Relaxed crystal structures

Ca2Ni2CuSi4 (Cmcm), relaxed in r2SCAN:
{"group": "Cmcm", "cell": {"a": 4.034, "b": 35.921, "c": 3.959}, "sites": [["Ca", "4c", 0, 0.0497, 0.25], ["Ca", "4c", 0, 0.3178, 0.25], ["Ni", "4c", 0, 0.4174, 0.25], ["Ni", "4c", 0, 0.1485, 0.25], ["Cu", "4c", 0, 0.7497, 0.25], ["Si", "4c", 0, 0.4809, 0.25], ["Si", "4c", 0, 0.6161, 0.25], ["Si", "4c", 0, 0.884, 0.25], ["Si", "4c", 0, 0.2127, 0.25]]}

CaNi2Si3 (P4mm), relaxed in r2SCAN:
{"group": "P4mm", "cell": {"a": 3.971, "c": 16.938}, "sites": [["Ni", "1b", 0.5, 0.5, 0], ["Si", "2c", 0.5, 0, 0.0758], ["Ni", "1a", 0, 0, 0.1443], ["Ca", "1b", 0.5, 0.5, 0.2138], ["Si", "1a", 0, 0, 0.2846], ["Ni", "2c", 0.5, 0, 0.3541], ["Si", "1b", 0.5, 0.5, 0.4239], ["Ca", "1a", 0, 0, 0.4915], ["Ni", "1b", 0.5, 0.5, 0.5665], ["Si", "2c", 0.5, 0, 0.6322], ["Si", "1a", 0, 0, 0.723], ["Ca", "1b", 0.5, 0.5, 0.7808], ["Ni", "1a", 0, 0, 0.8555], ["Si", "2c", 0.5, 0, 0.9234]]}

CaNi2Si3 (I-4m2), relaxed in r2SCAN:
{"group": "I-4m2", "cell": {"a": 4.021, "c": 22.719}, "sites": [["Ni", "2a", 0, 0, 0], ["Ni", "2c", 0, 0.5, 0.25], ["Ni", "4e", 0, 0, 0.3921], ["Ca", "4e", 0, 0, 0.1549], ["Si", "4e", 0, 0, 0.29], ["Si", "4f", 0, 0.5, 0.0557], ["Si", "4f", 0, 0.5, 0.944]]}
